Relaxed structures: GaAs/MgS on MgS(110)

Each layer is strained to the substrate's lattice, and an alloy is one quasirandom cell.

A superlattice of the two layers (As8Ga8Mg8S8), relaxed in r2SCAN:
32
Lattice="3.993 0 0 0 5.647 0 0 0 31.9479" pbc="T T T"
As 1.996 4.334 0.972
Ga 0 0.062 1.071
As 0 1.583 2.982
Ga 1.996 3.001 3.004
Ga 0 0.161 4.981
As 1.996 4.394 5.01
As 0 1.571 6.985
Ga 1.997 2.983 7.008
Ga 0 0.16 8.986
As 1.997 4.395 9.006
As 0 1.57 10.983
Ga 1.997 2.983 11.008
Ga 0 0.176 12.99
As 1.997 4.405 13.009
Ga 1.996 2.885 14.921
As 0 1.511 15.02
S 1.996 4.105 16.98
Mg 0 5.531 17.018
S 0 1.264 19.028
Mg 1.997 2.661 18.973
S 1.997 4.086 20.963
Mg 0 5.494 21.003
S 0 1.269 22.986
Mg 1.997 2.678 22.96
S 1.997 4.093 24.949
Mg 0 5.501 24.975
Mg 1.997 2.67 26.932
S 0 1.262 26.972
S 1.997 4.088 28.909
Mg 0 5.485 28.963
Mg 1.996 2.708 30.921
S 0 1.281 30.958
